Relaxed crystal structures

AgBi2GaO5 (P4/nmm), relaxed in r2SCAN+rVV10:
{"group": "P4/nmm", "origin": 2, "cell": {"a": 3.534, "c": 21.008}, "sites": [["Ag", "2c", 0.25, 0.25, 0.1435], ["Bi", "2c", 0.25, 0.25, 0.287], ["Bi", "2c", 0.25, 0.25, 0.565], ["Ga", "2c", 0.25, 0.25, 0.9591], ["O", "2a", 0.75, 0.25, 0], ["O", "2b", 0.75, 0.25, 0.5], ["O", "2c", 0.25, 0.25, 0.3833], ["O", "2c", 0.25, 0.25, 0.712], ["O", "2c", 0.25, 0.25, 0.8741]]}

AgBi2GaO5 (P21), relaxed in r2SCAN+rVV10:
{"group": "P2_1", "cell": {"a": 5.471, "b": 5.453, "c": 9.353, "beta": 100.79}, "sites": [["Ag", "2a", 0.4912, 0.72, 0.047], ["Bi", "2a", 0.4851, 0.1541, 0.3413], ["Bi", "2a", 0.9711, 0.6799, 0.3723], ["Ga", "2a", 0.0047, 0.0129, 0.0947], ["O", "2a", 0.2724, -0.1584, 1.2065], ["O", "2a", 0.1573, 0.2836, 0.0345], ["O", "2a", 0.7827, 0.109, 0.2083], ["O", "2a", 0.2597, 0.4307, 0.5119], ["O", "2a", 0.7697, 0.4311, 0.5057]]}

Bi2O3 (P41212), relaxed in r2SCAN+rVV10:
{"group": "P4_12_12", "cell": {"a": 5.241, "c": 11.876}, "sites": [["Bi", "8b", 0.7409, 0.2673, 0.0039], ["O", "8b", 0.089, 0.4387, 0.1111], ["O", "4a", 0.901, 0.901, 0]]}

AgBi2GaO5 (Pc), relaxed in r2SCAN+rVV10:
{"group": "Pc", "cell": {"a": 5.21, "b": 5.236, "c": 9.831, "beta": 88.44}, "sites": [["Ag", "2a", 0.72, 0.4716, 0.245], ["Bi", "2a", 0.7124, 0.0254, 0.0036], ["Bi", "2a", 0.2411, 0.5022, 0.9886], ["Ga", "2a", 0.2067, 0.9818, 0.2461], ["O", "2a", 0.877, 0.6643, -0.0063], ["O", "2a", 0.0609, 0.2194, 0.1344], ["O", "2a", 0.3833, 0.7278, 0.1521], ["O", "2a", 0.4393, 0.8559, 0.8544], ["O", "2a", 0.9475, 0.1812, 0.8429]]}

AgBi2GaO5 (P-1), relaxed in r2SCAN+rVV10:
{"group": "P-1", "cell": {"a": 5.978, "b": 25.869, "c": 7.439, "alpha": 88.25, "beta": 112.7, "gamma": 89.53}, "sites": [["Bi", "2i", 0.0231, 0.0154, 0.7709], ["Bi", "2i", 0.5217, 0.0575, 0.3559], ["Bi", "2i", 0.503, 0.093, 0.8371], ["Bi", "2i", 0.0245, 0.1355, 0.2547], ["Bi", "2i", 0.9465, 0.1727, 0.682], ["Bi", "2i", 0.4651, 0.2103, 0.0705], ["Bi", "2i", 0.3922, 0.2644, 0.5399], ["Bi", "2i", 0.9446, 0.2752, 0.0643], ["O", "2i", 0.2772, 0.0111, 0.5116], ["O", "2i", 0.2344, 0.0133, 0.1185], ["O", "2i", 0.7954, 0.0622, 0.214], ["O", "2i", 0.7342, 0.0903, 0.6748], ["O", "2i", 0.1894, 0.1282, 0.593], ["O", "2i", 0.24, 0.1456, -0.021], ["O", "2i", 0.6977, 0.1616, 0.9561], ["O", "2i", 0.7694, 0.1743, 0.3378], ["O", "2i", 0.2488, 0.2159, 0.2933], ["O", "2i", 0.2086, 0.2357, 0.7319], ["Ga", "2i", 0.2778, 0.3678, 0.2644], ["Ga", "2i", 0.7555, 0.3632, 0.2768], ["Ga", "2i", 0.5904, 0.456, 0.4245], ["Ga", "2i", 0.0876, 0.455, 0.4207], ["Ag", "2i", 0.5207, 0.3694, 0.7747], ["Ag", "2i", 1.0212, 0.3677, 0.762], ["Ag", "2i", 0.8444, 0.4544, 0.9286], ["Ag", "2i", 0.3393, 0.4567, 0.9233], ["O", "2i", 0.1716, 0.3289, 0.026], ["O", "2i", 0.6624, 0.3276, 0.0386], ["O", "2i", 0.5597, 0.3224, 0.3826], ["O", "2i", 0.0778, 0.3111, 0.3531], ["O", "2i", 0.4803, 0.4149, 0.1881], ["O", "2i", 0.9802, 0.4101, 0.1937], ["O", "2i", 0.3788, 0.4096, 0.5065], ["O", "2i", 0.8794, 0.4082, 0.5009], ["O", "2i", 0.7035, 0.4974, 0.661], ["O", "2i", 0.1997, 0.4977, 0.6571]]}

AgBi2GaO5 (Pcca), relaxed in r2SCAN+rVV10:
{"group": "Pcca", "cell": {"a": 5.732, "b": 5.294, "c": 17.703}, "sites": [["Ag", "4b", 0, 0.5, 0], ["Bi", "4d", 0.25, 0, 0.1703], ["Bi", "4d", 0.75, 0, 0.0635], ["Ga", "4e", 0.75, 0.5, 0.198], ["O", "4c", 0, 0.6466, 0.25], ["O", "8f", 0.5981, 0.7636, 0.1488], ["O", "8f", 0.0846, 0.7837, 0.082]]}

AgBi2GaO5 (P21/c), relaxed in r2SCAN+rVV10:
{"group": "P2_1/c", "cell": {"a": 6.999, "b": 7.703, "c": 9.961, "beta": 92.82}, "sites": [["Ag", "4e", 0.7349, 0.7108, 1.0059], ["Ga", "4e", 0.7578, 0.2737, -0.018], ["Bi", "4e", 1.0111, 0.4866, 0.7225], ["Bi", "4e", 0.5114, 0.4941, 0.7002], ["O", "4e", 0.7616, 0.5927, 0.8048], ["O", "4e", 0.964, 0.2588, 0.8739], ["O", "4e", 0.5381, 0.2744, 0.8684], ["O", "4e", 0.7775, 0.4203, 0.125], ["O", "4e", 0.7288, 0.0489, 0.0536]]}

AgBi2GaO5 (P21), relaxed in r2SCAN+rVV10:
{"group": "P2_1", "cell": {"a": 5.2, "b": 5.211, "c": 39.512, "beta": 90.41}, "sites": [["Bi", "2a", 0.9856, 0.2407, 0.039], ["Bi", "2a", 0.5149, 0.7697, 0.0363], ["Bi", "2a", 0.0191, 0.7373, 0.1143], ["Bi", "2a", 0.4895, 0.2663, 0.1116], ["Bi", "2a", 0.5271, 0.7665, 0.1897], ["Bi", "2a", 0.9979, 0.2377, 0.1869], ["Bi", "2a", 0.5047, 0.2666, 0.2652], ["Bi", "2a", 0.0348, 0.741, 0.2621], ["O", "2a", 0.3545, 0.4013, 0.0377], ["O", "2a", 0.8585, 0.1057, 0.1129], ["O", "2a", 0.1572, 0.6067, 0.1886], ["O", "2a", 0.6666, 0.8996, 0.2629], ["O", "2a", 0.1616, 0.9416, 0.0039], ["O", "2a", 0.816, 0.5919, 0.0715], ["O", "2a", 0.3161, 0.915, 0.0792], ["O", "2a", 0.6689, 0.5654, 0.1467], ["O", "2a", 0.3467, 0.0656, 0.1545], ["O", "2a", 0.6997, 0.415, 0.2222], ["O", "2a", 0.2031, 0.0926, 0.2296], ["O", "2a", 0.8498, 0.4458, 0.2975], ["O", "2a", 0.1808, 0.9604, 0.3034], ["Ga", "2a", 0.0132, 0.2186, 0.3263], ["Ga", "2a", 0.5083, 0.2333, 0.3759], ["Ga", "2a", 0.5035, 0.7395, 0.4253], ["Ga", "2a", 0.0018, 0.7427, 0.4751], ["Ag", "2a", 0.5429, 0.7265, 0.3262], ["Ag", "2a", 0.0088, 0.7117, 0.3749], ["Ag", "2a", 1.0147, 0.2404, 0.4255], ["Ag", "2a", 0.4964, 0.2342, 0.4751], ["O", "2a", 0.2687, 0.3967, 0.3488], ["O", "2a", 0.7669, 0.068, 0.3529], ["O", "2a", 0.6662, 0.4844, 0.4014], ["O", "2a", 0.336, 0.9831, 0.3995], ["O", "2a", 0.7548, 0.9089, 0.4497], ["O", "2a", 0.255, 0.58, 0.4508], ["O", "2a", 0.1644, 0.9897, 0.5009]]}

AgBi2GaO5 (P-1), relaxed in r2SCAN+rVV10:
{"group": "P-1", "cell": {"a": 5.963, "b": 26.396, "c": 7.435, "alpha": 90.82, "beta": 113.08, "gamma": 87.21}, "sites": [["Bi", "2i", 0.0263, 0.0131, 0.7715], ["Bi", "2i", 0.5116, 0.0579, 0.3598], ["Bi", "2i", 0.4963, 0.0906, 0.8643], ["Bi", "2i", 1.0049, 0.1414, 0.2854], ["Bi", "2i", 0.9134, 0.164, 0.7154], ["Bi", "2i", 0.4475, 0.206, 0.1033], ["Bi", "2i", 0.3311, 0.2538, 0.5804], ["Bi", "2i", 0.8951, 0.2788, -0.0576], ["O", "2i", 0.2722, 0.0094, 0.5156], ["O", "2i", 0.232, 0.0156, 0.1236], ["O", "2i", 0.7663, 0.0612, 0.2038], ["O", "2i", 0.7395, 0.089, 0.7137], ["O", "2i", 0.171, 0.1264, 0.6174], ["O", "2i", 0.2219, 0.1434, 1.0135], ["O", "2i", 0.6693, 0.1618, 0.981], ["O", "2i", 0.7033, 0.1598, 0.3661], ["O", "2i", 0.0781, 0.2235, 0.313], ["O", "2i", 0.1953, 0.2274, 0.7802], ["Ga", "2i", 0.024, 0.3669, 0.7407], ["Ga", "2i", 0.523, 0.3688, 0.7477], ["Ga", "2i", 0.1742, 0.456, 0.5816], ["Ga", "2i", 0.6761, 0.4565, 0.584], ["Ag", "2i", 0.2772, 0.3704, 0.2505], ["Ag", "2i", 0.7703, 0.369, 0.2488], ["Ag", "2i", 0.4236, 0.4559, 0.08], ["Ag", "2i", 0.9233, 0.4559, 0.0807], ["O", "2i", 0.1623, 0.3293, -0.006], ["O", "2i", 0.6416, 0.3276, -0.0088], ["O", "2i", 0.2224, 0.3272, 0.6158], ["O", "2i", 0.745, 0.3197, 0.6711], ["O", "2i", 0.2992, 0.4125, 0.8212], ["O", "2i", 0.8027, 0.4134, 0.8226], ["O", "2i", 0.8947, 0.4107, 0.5061], ["O", "2i", 0.4011, 0.4114, 0.5074], ["O", "2i", 0.0461, 0.498, 0.3401], ["O", "2i", 0.548, 0.4981, 0.3397]]}

AgBi2GaO5 (P21), relaxed in r2SCAN+rVV10:
{"group": "P2_1", "cell": {"a": 5.469, "b": 10.835, "c": 4.766, "beta": 86.01}, "sites": [["Ga", "2a", 0.0743, 0, -0.0478], ["Ag", "2a", 0.5002, 0.2975, 0.0229], ["Bi", "2a", 0.5336, 0.047, 0.4304], ["Bi", "2a", 1.0359, 0.2547, 0.5484], ["O", "2a", 0.4069, 0.2108, 0.6307], ["O", "2a", 0.3324, 0.9348, 0.719], ["O", "2a", 0.8656, 0.1018, 0.7694], ["O", "2a", 0.2027, 0.0895, 0.2318], ["O", "2a", 0.9131, 0.861, 0.0777]]}

AgGaO2 (I-42d), relaxed in r2SCAN+rVV10:
{"group": "I-42d", "cell": {"a": 5.111, "c": 8.169}, "sites": [["Ga", "4a", 0, 0, 0], ["Ag", "4b", 0, 0, 0.5], ["O", "8d", 0.1644, 0.25, 0.125]]}

AgBi2GaO5 (P-1), relaxed in r2SCAN+rVV10:
{"group": "P-1", "cell": {"a": 7.117, "b": 7.793, "c": 10.342, "alpha": 88.46, "beta": 84.31, "gamma": 80.01}, "sites": [["Ag", "2i", 0.1206, 0.3448, 0.0338], ["Ag", "2i", 0.1518, 0.4622, 0.7683], ["Bi", "2i", 0.0122, 0.0154, 0.8152], ["Bi", "2i", 0.1394, 0.2047, 0.497], ["Bi", "2i", 0.3894, 0.7415, 0.9655], ["Bi", "2i", 0.4094, 0.705, 0.5819], ["Ga", "2i", 0.2685, 0.6071, 0.2513], ["Ga", "2i", 0.4674, 0.0871, 0.7219], ["O", "2i", 0.0118, 0.7196, 0.2858], ["O", "2i", 0.0781, 0.8195, 0.01], ["O", "2i", 0.16, 0.9626, 0.589], ["O", "2i", 0.2916, 0.0433, 0.8565], ["O", "2i", 0.3016, 0.6612, 0.7901], ["O", "2i", 0.3206, 0.5052, 0.0859], ["O", "2i", 0.3252, 0.4843, 0.3954], ["O", "2i", 0.354, 0.8141, 0.2046], ["O", "2i", 0.3721, 0.2509, 0.6017], ["O", "2i", 0.4077, 0.1194, 0.3526]]}
